Relaxed structures from a DFT study of interstitial N at the Σ7 (321)[-111] symmetric tilt grain boundary in CsCl-type RuAl

They can include metastable forms and reference structures, such as a clean host or a free molecule. Learned potentials proposed many of the starting structures, and made any amorphous part.

A periodic cell (Al90NRu90), relaxed in r2SCAN with the first 24 atoms held:
181
Lattice="8.6113 -6.4441 0 6.889 6.4441 0 0 0 24.3946" pbc="T T T"
Ru 3.424 -1.049 1.202
Ru 8.591 -1.049 1.202
Ru 13.757 -1.049 1.202
Al 6.037 -1.088 1.291
Al 11.203 -1.088 1.291
Al 7.759 5.356 1.291
Al 5.936 -0.895 22.916
Al 11.103 -0.895 22.916
Al 7.659 5.549 22.916
Ru 3.324 -0.909 22.984
Ru 8.491 -0.909 22.984
Ru 13.658 -0.909 22.984
Al 4.276 -3.051 24.081
Al 9.443 -3.051 24.081
Al 5.999 3.393 24.081
Ru 6.864 -3.088 24.207
Ru 12.03 -3.088 24.207
Ru 8.586 3.356 24.207
Al 7.646 -5.486 24.324
Al 4.201 0.958 24.324
Al 9.368 0.958 24.324
Ru 1.652 1.001 24.379
Ru 6.818 1.001 24.379
Ru 11.985 1.001 24.379
Ru 8.752 -5.13 2.068
Ru 5.311 1.314 2.071
Ru 10.476 1.316 2.071
Al 2.759 1.312 2.177
Al 7.927 1.312 2.179
Al 13.092 1.312 2.177
Ru 5.093 -2.879 2.701
Ru 10.26 -2.877 2.698
Ru 6.815 3.565 2.702
Al 7.681 -2.847 2.753
Al 4.237 3.597 2.753
Al 9.403 3.596 2.753
Ru 1.734 -0.543 3.611
Al 4.328 -0.545 3.624
Ru 6.901 -0.541 3.616
Al 9.496 -0.541 3.626
Ru 12.067 -0.54 3.613
Al 14.661 -0.541 3.622
Ru 6.95 -4.654 4.45
Ru 3.509 1.785 4.449
Al 9.539 -4.668 4.466
Al 6.1 1.776 4.478
Ru 8.677 1.787 4.455
Al 11.265 1.774 4.478
Al 11.178 -2.383 5.143
Ru 3.445 -2.381 5.168
Al 6.01 -2.385 5.154
Ru 8.612 -2.375 5.168
Ru 5.168 4.068 5.163
Al 7.735 4.062 5.153
Al 2.604 -0.079 5.989
Ru 5.192 -0.073 5.997
Al 7.776 -0.071 6.004
Ru 10.36 -0.073 6.003
Al 12.945 -0.066 5.995
Ru 6.913 6.374 5.991
Al 7.815 -4.204 6.844
Ru 10.385 -4.206 6.815
Al 4.375 2.242 6.839
Ru 6.945 2.24 6.838
Ru 12.104 2.235 6.839
Al 9.539 2.238 6.854
Ru 12.07 -1.913 7.543
Al 6.037 4.541 7.541
Al 4.315 -1.913 7.551
Ru 6.904 -1.928 7.557
Al 9.479 -1.914 7.555
Ru 8.626 4.517 7.561
Al 0.881 0.378 8.349
Ru 3.47 0.389 8.365
Al 6.065 0.372 8.366
Ru 8.646 0.391 8.392
Al 11.215 0.372 8.391
Ru 13.804 0.399 8.383
Al 6.157 -3.727 9.227
Al 11.317 -3.712 9.164
Ru 5.272 2.74 9.248
Al 7.868 2.723 9.243
Ru 8.713 -3.736 9.266
Ru 10.445 2.709 9.277
Al 2.535 -1.488 9.886
Al 7.694 -1.476 9.89
Al 12.854 -1.445 9.869
Ru 6.863 4.978 9.946
Ru 5.146 -1.513 9.964
Ru 10.302 -1.501 9.97
Al 4.491 0.864 10.564
Al 7.78 -5.526 10.719
Al 9.542 0.919 10.71
Ru 1.766 0.972 10.737
Ru 6.991 0.941 10.783
Ru 12.127 0.983 10.795
Al 9.414 -3.32 11.927
Ru 3.44 3.135 11.851
Al 6.075 3.094 11.92
Al 11.197 3.171 12.011
Ru 6.866 -3.332 12.06
Ru 13.727 -0.98 12.147
Ru 3.355 -0.87 12.13
Al 6.043 -0.924 12.132
Al 11.19 -0.88 12.138
N 3.233 1.142 12.097
Ru 8.632 3.097 12.06
Al 7.715 5.501 12.127
Ru 8.601 -0.94 12.156
Ru 1.746 1.089 13.441
Ru 6.949 1.052 13.41
Ru 12.095 1.063 13.414
Al 7.753 -5.402 13.486
Al 9.505 1.044 13.498
Al 4.464 0.985 13.635
Ru 5.082 -1.402 14.294
Ru 10.215 -1.362 14.305
Ru 6.787 5.103 14.306
Al 2.466 -1.352 14.365
Al 7.608 -1.339 14.375
Al 12.77 -1.297 14.392
Ru 8.699 -3.594 14.92
Ru 10.422 2.849 14.923
Ru 5.252 2.893 14.934
Al 6.131 -3.622 14.994
Al 7.842 2.833 14.976
Al 11.285 -3.603 15.074
Ru 3.439 0.529 15.843
Ru 8.611 0.525 15.829
Al 11.183 0.525 15.842
Ru 13.777 0.534 15.838
Al 0.852 0.527 15.863
Al 6.028 0.515 15.851
Al 4.258 -1.777 16.694
Ru 6.851 -1.793 16.676
Al 9.422 -1.786 16.701
Ru 12.016 -1.774 16.683
Al 5.982 4.676 16.707
Ru 8.572 4.656 16.66
Al 7.771 -4.063 17.376
Ru 10.335 -4.073 17.418
Al 4.328 2.385 17.379
Ru 6.891 2.374 17.384
Al 9.488 2.38 17.371
Ru 12.055 2.376 17.39
Ru 8.589 -6.365 18.231
Al 2.562 0.067 18.226
Ru 5.144 0.076 18.225
Al 7.73 0.077 18.218
Ru 10.311 0.077 18.224
Al 12.899 0.082 18.225
Ru 3.394 -2.233 19.059
Al 5.963 -2.233 19.06
Ru 8.561 -2.229 19.064
Al 11.132 -2.231 19.066
Ru 5.117 4.215 19.065
Al 7.689 4.211 19.052
Ru 6.878 -4.507 19.782
Al 9.466 -4.522 19.786
Ru 3.437 1.933 19.78
Al 6.027 1.923 19.77
Ru 8.601 1.935 19.777
Al 11.19 1.922 19.773
Ru 1.682 -0.384 20.602
Al 4.274 -0.366 20.604
Ru 6.85 -0.382 20.6
Al 9.441 -0.363 20.604
Ru 12.016 -0.38 20.603
Al 14.607 -0.362 20.605
Ru 5.06 -2.695 21.477
Al 7.628 -2.708 21.46
Ru 10.227 -2.694 21.48
Al 4.184 3.736 21.46
Ru 6.782 3.75 21.474
Al 9.351 3.736 21.458
Al 2.63 1.489 22.1
Al 7.797 1.49 22.099
Al 12.963 1.49 22.101
Ru 8.638 -4.945 22.184
Ru 5.195 1.5 22.181
Ru 10.361 1.5 22.181

A periodic cell (Al90NRu90), relaxed in r2SCAN with the first 24 atoms held:
181
Lattice="8.6113 -6.4441 0 6.889 6.4441 0 0 0 24.3946" pbc="T T T"
Ru 3.424 -1.049 1.202
Ru 8.591 -1.049 1.202
Ru 13.757 -1.049 1.202
Al 6.037 -1.088 1.291
Al 11.203 -1.088 1.291
Al 7.759 5.356 1.291
Al 5.936 -0.895 22.916
Al 11.103 -0.895 22.916
Al 7.659 5.549 22.916
Ru 3.324 -0.909 22.984
Ru 8.491 -0.909 22.984
Ru 13.658 -0.909 22.984
Al 4.276 -3.051 24.081
Al 9.443 -3.051 24.081
Al 5.999 3.393 24.081
Ru 6.864 -3.088 24.207
Ru 12.03 -3.088 24.207
Ru 8.586 3.356 24.207
Al 7.646 -5.486 24.324
Al 4.201 0.958 24.324
Al 9.368 0.958 24.324
Ru 1.652 1.001 24.379
Ru 6.818 1.001 24.379
Ru 11.985 1.001 24.379
Ru 8.755 -5.13 2.069
Ru 5.315 1.313 2.073
Ru 10.479 1.317 2.072
Al 2.763 1.312 2.177
Al 7.931 1.311 2.181
Al 13.095 1.314 2.178
Ru 5.097 -2.877 2.706
Ru 10.264 -2.877 2.7
Ru 6.818 3.564 2.704
Al 7.685 -2.845 2.758
Al 4.241 3.597 2.759
Al 9.407 3.596 2.757
Ru 1.74 -0.544 3.613
Al 4.335 -0.544 3.631
Ru 6.906 -0.54 3.621
Al 9.502 -0.541 3.629
Ru 12.073 -0.54 3.614
Al 14.668 -0.542 3.627
Ru 3.513 1.783 4.448
Ru 6.957 -4.655 4.451
Al 9.547 -4.671 4.466
Al 6.104 1.773 4.486
Ru 8.68 1.784 4.458
Al 11.27 1.773 4.481
Al 11.191 -2.385 5.15
Ru 3.454 -2.381 5.173
Al 6.025 -2.382 5.165
Ru 8.625 -2.376 5.172
Ru 5.181 4.069 5.171
Al 7.744 4.058 5.158
Al 2.623 -0.076 5.998
Ru 5.206 -0.078 6.011
Al 7.787 -0.076 6.016
Ru 10.371 -0.077 6.007
Al 12.959 -0.064 5.996
Ru 6.93 6.372 5.998
Al 7.829 -4.2 6.836
Ru 10.392 -4.215 6.819
Al 4.392 2.235 6.833
Ru 6.955 2.235 6.849
Ru 12.118 2.237 6.839
Al 9.546 2.229 6.857
Ru 12.095 -1.906 7.55
Al 4.331 -1.923 7.552
Ru 6.927 -1.936 7.585
Al 9.499 -1.921 7.554
Al 6.054 4.539 7.554
Ru 8.641 4.518 7.563
Al 0.902 0.373 8.373
Ru 3.495 0.375 8.389
Al 6.071 0.372 8.389
Ru 8.671 0.373 8.414
Al 11.244 0.384 8.379
Ru 13.838 0.419 8.384
Al 11.399 -3.746 9.08
Al 7.887 2.719 9.24
Al 6.143 -3.724 9.256
Ru 8.696 -3.734 9.308
Ru 5.291 2.723 9.282
Ru 10.446 2.712 9.271
Al 2.543 -1.486 9.893
Al 7.689 -1.465 9.918
Al 12.911 -1.431 9.863
Ru 5.138 -1.492 9.962
Ru 10.348 -1.512 9.99
Ru 6.886 4.968 9.963
Al 7.772 -5.551 10.733
N 10.284 -3.478 10.69
Al 4.4 0.899 10.696
Al 9.545 0.931 10.719
Ru 12.127 0.942 10.785
Ru 1.818 0.957 10.766
Ru 6.974 0.96 10.791
Ru 3.405 3.127 12.03
Al 6.03 3.094 11.959
Ru 8.608 3.102 12.042
Al 11.193 3.1 11.96
Ru 6.865 -3.348 12.064
Al 6.048 -0.927 12.129
Al 7.769 5.505 12.134
Ru 13.756 -0.979 12.169
Ru 3.426 -0.945 12.15
Ru 8.589 -0.893 12.156
Al 11.206 -0.863 12.168
Al 9.399 -3.277 12.427
Ru 1.75 1.009 13.436
Ru 6.911 1.059 13.406
Ru 12.086 1.068 13.429
Al 7.755 -5.403 13.504
Al 4.308 1.063 13.487
Al 9.484 1.064 13.502
Ru 5.035 -1.337 14.292
Ru 10.209 -1.346 14.303
Ru 6.76 5.103 14.299
Al 2.424 -1.334 14.375
Al 7.591 -1.328 14.367
Al 12.749 -1.305 14.393
Ru 5.216 2.877 14.897
Ru 10.396 2.87 14.918
Al 6.082 -3.597 14.991
Ru 8.636 -3.589 14.962
Al 11.237 -3.614 14.981
Al 7.811 2.84 14.974
Al 0.832 0.534 15.838
Ru 3.429 0.538 15.83
Al 5.996 0.539 15.828
Ru 8.587 0.537 15.825
Al 11.163 0.537 15.843
Ru 13.756 0.539 15.839
Al 4.233 -1.772 16.692
Ru 6.823 -1.777 16.665
Al 9.396 -1.773 16.693
Ru 11.987 -1.787 16.672
Al 5.953 4.67 16.691
Ru 8.546 4.661 16.666
Al 7.744 -4.056 17.389
Ru 10.319 -4.066 17.393
Al 4.31 2.387 17.365
Ru 6.873 2.379 17.38
Al 9.472 2.387 17.367
Ru 12.036 2.379 17.392
Ru 8.575 -6.366 18.22
Al 2.548 0.078 18.215
Ru 5.13 0.082 18.217
Al 7.714 0.081 18.215
Ru 10.295 0.08 18.22
Al 12.88 0.078 18.22
Ru 3.38 -2.227 19.057
Al 5.951 -2.229 19.055
Ru 8.547 -2.225 19.059
Al 11.117 -2.228 19.062
Ru 5.103 4.215 19.057
Al 7.673 4.213 19.054
Ru 6.866 -4.508 19.781
Al 9.455 -4.52 19.773
Ru 3.425 1.936 19.775
Al 6.015 1.924 19.768
Ru 8.59 1.938 19.776
Al 11.178 1.924 19.772
Ru 1.674 -0.38 20.597
Al 4.266 -0.362 20.599
Ru 6.841 -0.38 20.598
Al 9.433 -0.361 20.6
Ru 12.008 -0.379 20.6
Al 14.599 -0.362 20.6
Ru 5.053 -2.692 21.475
Al 7.622 -2.706 21.456
Ru 10.219 -2.693 21.476
Al 4.177 3.739 21.456
Al 9.343 3.738 21.457
Ru 6.775 3.752 21.474
Al 2.624 1.49 22.098
Al 7.79 1.49 22.099
Al 12.957 1.491 22.102
Ru 8.633 -4.944 22.18
Ru 5.188 1.501 22.178
Ru 10.354 1.501 22.18

A periodic cell (Al90NRu90), relaxed in r2SCAN with the first 24 atoms held:
181
Lattice="8.6113 -6.4441 0 6.889 6.4441 0 0 0 24.3946" pbc="T T T"
Ru 3.424 -1.049 1.202
Ru 8.591 -1.049 1.202
Ru 13.757 -1.049 1.202
Al 6.037 -1.088 1.291
Al 11.203 -1.088 1.291
Al 7.759 5.356 1.291
Al 5.936 -0.895 22.916
Al 11.103 -0.895 22.916
Al 7.659 5.549 22.916
Ru 3.324 -0.909 22.984
Ru 8.491 -0.909 22.984
Ru 13.658 -0.909 22.984
Al 4.276 -3.051 24.081
Al 9.443 -3.051 24.081
Al 5.999 3.393 24.081
Ru 6.864 -3.088 24.207
Ru 12.03 -3.088 24.207
Ru 8.586 3.356 24.207
Al 7.646 -5.486 24.324
Al 4.201 0.958 24.324
Al 9.368 0.958 24.324
Ru 1.652 1.001 24.379
Ru 6.818 1.001 24.379
Ru 11.985 1.001 24.379
Ru 8.754 -5.125 2.072
Ru 5.31 1.321 2.071
Ru 10.476 1.319 2.072
Al 2.76 1.316 2.178
Al 7.927 1.316 2.179
Al 13.094 1.314 2.18
Ru 5.091 -2.875 2.703
Ru 10.258 -2.874 2.705
Ru 6.813 3.57 2.706
Al 7.679 -2.843 2.757
Al 4.235 3.602 2.759
Al 9.401 3.602 2.759
Ru 1.735 -0.536 3.617
Al 4.329 -0.536 3.628
Ru 6.901 -0.535 3.616
Al 9.496 -0.536 3.629
Ru 12.068 -0.536 3.618
Al 14.663 -0.535 3.63
Ru 6.952 -4.651 4.456
Al 9.541 -4.665 4.479
Ru 3.507 1.792 4.454
Al 6.098 1.782 4.481
Ru 8.674 1.792 4.455
Al 11.265 1.783 4.48
Ru 3.443 -2.369 5.172
Al 6.01 -2.377 5.153
Ru 8.61 -2.37 5.17
Al 11.179 -2.376 5.154
Ru 5.168 4.075 5.173
Al 7.733 4.066 5.155
Al 2.611 -0.063 6.007
Ru 5.195 -0.064 6.003
Al 7.777 -0.064 6.003
Ru 10.363 -0.061 6.004
Al 12.947 -0.061 6.008
Ru 6.918 6.379 6.008
Ru 10.387 -4.195 6.838
Al 4.369 2.248 6.846
Ru 6.939 2.245 6.844
Ru 12.107 2.248 6.843
Al 7.817 -4.195 6.851
Al 9.536 2.251 6.851
Al 4.304 -1.899 7.549
Al 9.473 -1.899 7.543
Ru 6.895 -1.916 7.559
Ru 12.064 -1.913 7.561
Al 6.029 4.543 7.556
Ru 8.613 4.53 7.563
Al 0.899 0.405 8.388
Ru 3.483 0.405 8.393
Al 6.053 0.389 8.384
Ru 8.649 0.404 8.387
Al 11.222 0.389 8.386
Ru 13.821 0.41 8.395
Al 6.151 -3.709 9.243
Al 11.313 -3.713 9.236
Al 7.865 2.732 9.244
Ru 8.724 -3.704 9.269
Ru 5.263 2.73 9.274
Ru 10.443 2.731 9.27
Al 2.505 -1.453 9.872
Al 7.678 -1.463 9.878
Al 12.843 -1.452 9.872
Ru 5.119 -1.472 9.958
Ru 10.282 -1.477 9.957
Ru 6.843 5.004 9.965
Al 7.848 -5.467 10.723
Al 4.388 0.934 10.716
Al 9.548 0.941 10.711
Ru 6.994 0.914 10.765
Ru 1.835 0.966 10.792
Ru 12.158 0.95 10.769
Al 6.12 3.058 11.759
Al 9.488 -3.367 12.013
Al 11.225 3.073 11.954
Ru 6.898 -3.339 12.065
Ru 3.472 -0.983 12.12
Al 6.081 -0.95 12.118
Ru 8.63 -0.965 12.134
Al 11.213 -0.917 12.109
Ru 13.756 -0.93 12.118
Ru 3.425 3.08 12.083
Ru 8.636 3.118 12.065
Al 7.821 5.535 12.106
N 5.335 4.027 13.346
Ru 1.754 1.018 13.431
Ru 6.915 1.024 13.392
Ru 12.088 1.046 13.401
Al 7.768 -5.43 13.494
Al 4.307 0.963 13.5
Al 9.48 1.035 13.492
Ru 5.068 -1.381 14.279
Ru 10.225 -1.37 14.271
Ru 6.862 5.062 14.289
Al 2.484 -1.342 14.366
Al 7.609 -1.336 14.362
Al 12.727 -1.236 14.428
Ru 8.661 -3.6 14.91
Ru 5.188 2.838 14.904
Ru 10.416 2.838 14.917
Al 6.104 -3.624 14.974
Al 11.218 -3.619 15.002
Al 7.85 2.796 14.963
Ru 3.456 0.544 15.833
Al 6.021 0.494 15.82
Ru 8.603 0.518 15.825
Al 11.166 0.525 15.844
Ru 13.772 0.535 15.837
Al 0.85 0.535 15.854
Al 4.242 -1.782 16.683
Ru 6.837 -1.798 16.663
Al 9.412 -1.789 16.677
Ru 12.006 -1.8 16.674
Ru 8.555 4.649 16.651
Al 5.97 4.678 16.69
Al 7.763 -4.061 17.376
Ru 10.324 -4.071 17.399
Al 4.302 2.373 17.414
Ru 6.867 2.374 17.351
Al 9.482 2.377 17.369
Ru 12.049 2.374 17.388
Ru 8.58 -6.369 18.224
Al 2.556 0.066 18.212
Ru 5.141 0.065 18.216
Al 7.719 0.076 18.211
Ru 10.302 0.068 18.217
Al 12.886 0.074 18.219
Al 7.684 4.204 19.047
Ru 3.39 -2.234 19.056
Al 5.96 -2.236 19.057
Ru 8.556 -2.23 19.053
Al 11.128 -2.238 19.064
Ru 5.114 4.215 19.057
Ru 6.873 -4.512 19.778
Al 9.462 -4.523 19.776
Ru 3.428 1.924 19.788
Al 6.021 1.919 19.757
Ru 8.594 1.928 19.773
Al 11.183 1.919 19.768
Ru 1.681 -0.387 20.596
Al 4.275 -0.37 20.597
Ru 6.847 -0.383 20.599
Al 9.437 -0.366 20.599
Ru 12.013 -0.383 20.599
Al 14.605 -0.365 20.603
Ru 5.059 -2.697 21.478
Al 7.627 -2.708 21.454
Ru 10.224 -2.695 21.477
Al 4.182 3.736 21.455
Ru 6.78 3.746 21.473
Al 9.348 3.734 21.453
Al 2.625 1.487 22.104
Al 7.795 1.488 22.097
Al 12.96 1.487 22.099
Ru 8.635 -4.946 22.181
Ru 5.193 1.498 22.177
Ru 10.358 1.498 22.179

A periodic cell (Al90NRu90), relaxed in r2SCAN with the first 24 atoms held:
181
Lattice="8.6113 -6.4441 0 6.889 6.4441 0 0 0 24.3946" pbc="T T T"
Ru 3.424 -1.049 1.202
Ru 8.591 -1.049 1.202
Ru 13.757 -1.049 1.202
Al 6.037 -1.088 1.291
Al 11.203 -1.088 1.291
Al 7.759 5.356 1.291
Al 5.936 -0.895 22.916
Al 11.103 -0.895 22.916
Al 7.659 5.549 22.916
Ru 3.324 -0.909 22.984
Ru 8.491 -0.909 22.984
Ru 13.658 -0.909 22.984
Al 4.276 -3.051 24.081
Al 9.443 -3.051 24.081
Al 5.999 3.393 24.081
Ru 6.864 -3.088 24.207
Ru 12.03 -3.088 24.207
Ru 8.586 3.356 24.207
Al 7.646 -5.486 24.324
Al 4.201 0.958 24.324
Al 9.368 0.958 24.324
Ru 1.652 1.001 24.379
Ru 6.818 1.001 24.379
Ru 11.985 1.001 24.379
Ru 8.749 -5.122 2.071
Ru 5.304 1.324 2.072
Ru 10.47 1.322 2.071
Al 2.755 1.319 2.18
Al 7.921 1.319 2.179
Al 13.088 1.319 2.176
Ru 5.083 -2.87 2.704
Ru 10.249 -2.87 2.705
Ru 6.804 3.575 2.707
Al 7.671 -2.84 2.757
Al 4.226 3.604 2.759
Al 9.393 3.604 2.757
Ru 1.724 -0.531 3.617
Al 4.319 -0.53 3.63
Ru 6.891 -0.53 3.616
Al 9.486 -0.529 3.63
Ru 12.058 -0.53 3.616
Al 14.653 -0.53 3.631
Al 9.528 -4.659 4.479
Ru 6.937 -4.646 4.453
Ru 3.495 1.799 4.458
Al 6.086 1.787 4.482
Ru 8.66 1.801 4.457
Al 11.25 1.786 4.478
Ru 3.428 -2.364 5.171
Al 5.995 -2.369 5.152
Ru 8.596 -2.363 5.169
Al 11.163 -2.369 5.152
Ru 5.152 4.079 5.173
Al 7.719 4.074 5.159
Al 2.594 -0.057 6.006
Ru 5.178 -0.053 6.006
Al 7.762 -0.053 6.005
Ru 10.345 -0.055 6.006
Al 12.927 -0.058 6.005
Ru 6.901 6.386 6.007
Al 7.793 -4.188 6.839
Ru 10.369 -4.19 6.838
Ru 6.923 2.253 6.848
Ru 12.087 2.255 6.837
Al 4.356 2.258 6.859
Al 9.519 2.259 6.856
Al 4.286 -1.888 7.544
Al 9.451 -1.891 7.546
Ru 6.876 -1.901 7.555
Ru 12.041 -1.909 7.561
Al 6.007 4.549 7.55
Ru 8.6 4.54 7.565
Al 0.867 0.402 8.394
Ru 3.457 0.417 8.394
Al 6.027 0.402 8.392
Ru 8.622 0.416 8.396
Al 11.201 0.406 8.385
Ru 13.792 0.415 8.389
Al 6.123 -3.697 9.225
Ru 8.674 -3.706 9.241
Al 11.277 -3.71 9.243
Al 7.849 2.744 9.243
Ru 5.244 2.748 9.297
Ru 10.425 2.753 9.275
Al 7.645 -1.452 9.875
Al 2.486 -1.446 9.892
Al 12.815 -1.431 9.874
Ru 5.092 -1.465 9.955
Ru 10.266 -1.457 9.95
Ru 6.817 4.979 9.953
Al 7.794 -5.499 10.712
Al 4.344 0.952 10.717
Al 9.527 0.977 10.707
Ru 1.777 0.953 10.786
Ru 6.948 0.98 10.787
Ru 12.127 0.994 10.779
Al 9.389 -3.293 11.762
Al 6.01 3.103 12.013
Al 11.177 3.123 12.022
Ru 6.852 -3.339 12.08
Ru 13.75 -0.955 12.123
Ru 3.41 -0.919 12.141
Al 6.033 -0.916 12.114
Ru 8.577 -0.887 12.091
Al 11.201 -0.861 12.087
Ru 3.392 3.109 12.075
Ru 8.59 3.101 12.069
Al 7.755 5.509 12.115
Ru 1.778 1.039 13.445
Ru 6.937 1.049 13.403
Ru 12.075 1.039 13.419
Al 7.725 -5.449 13.476
N 10.267 -3.388 13.518
Al 4.368 1.012 13.513
Al 9.5 1.006 13.496
Ru 5.076 -1.379 14.284
Ru 10.29 -1.406 14.267
Al 7.638 -1.345 14.324
Ru 6.824 5.082 14.29
Al 2.475 -1.369 14.363
Al 12.839 -1.305 14.388
Ru 8.659 -3.627 14.893
Ru 10.415 2.83 14.92
Ru 5.268 2.855 14.91
Al 6.105 -3.62 14.963
Al 7.854 2.815 14.978
Al 11.365 -3.633 15.133
Ru 3.457 0.5 15.831
Al 6.031 0.505 15.827
Ru 8.625 0.498 15.813
Al 11.198 0.512 15.845
Ru 13.796 0.544 15.836
Al 0.86 0.498 15.856
Ru 6.874 -1.81 16.635
Al 4.276 -1.802 16.684
Al 9.444 -1.801 16.677
Ru 12.043 -1.781 16.679
Ru 8.587 4.641 16.665
Al 5.999 4.663 16.689
Al 7.776 -4.069 17.392
Ru 10.341 -4.088 17.404
Al 4.344 2.368 17.39
Ru 6.901 2.363 17.378
Al 9.497 2.36 17.366
Ru 12.062 2.362 17.387
Ru 8.602 -6.378 18.227
Al 2.576 0.061 18.222
Ru 5.156 0.059 18.21
Al 7.736 0.06 18.206
Ru 10.319 0.059 18.217
Al 12.91 0.074 18.226
Al 5.98 -2.241 19.042
Ru 3.404 -2.242 19.053
Ru 8.575 -2.236 19.052
Al 11.144 -2.244 19.06
Ru 5.13 4.208 19.058
Al 7.698 4.199 19.053
Ru 6.883 -4.515 19.782
Al 9.472 -4.528 19.782
Ru 3.44 1.923 19.784
Al 6.028 1.913 19.764
Ru 8.606 1.923 19.773
Al 11.194 1.912 19.767
Ru 1.688 -0.39 20.601
Al 4.281 -0.372 20.596
Ru 6.854 -0.387 20.593
Al 9.447 -0.37 20.6
Ru 12.021 -0.387 20.601
Al 14.613 -0.37 20.603
Ru 5.064 -2.697 21.472
Al 7.634 -2.708 21.452
Ru 10.232 -2.697 21.479
Al 4.19 3.733 21.454
Ru 6.786 3.744 21.475
Al 9.355 3.732 21.453
Al 2.632 1.486 22.101
Al 7.799 1.485 22.097
Al 12.964 1.489 22.101
Ru 8.64 -4.948 22.182
Ru 5.198 1.495 22.179
Ru 10.362 1.498 22.179
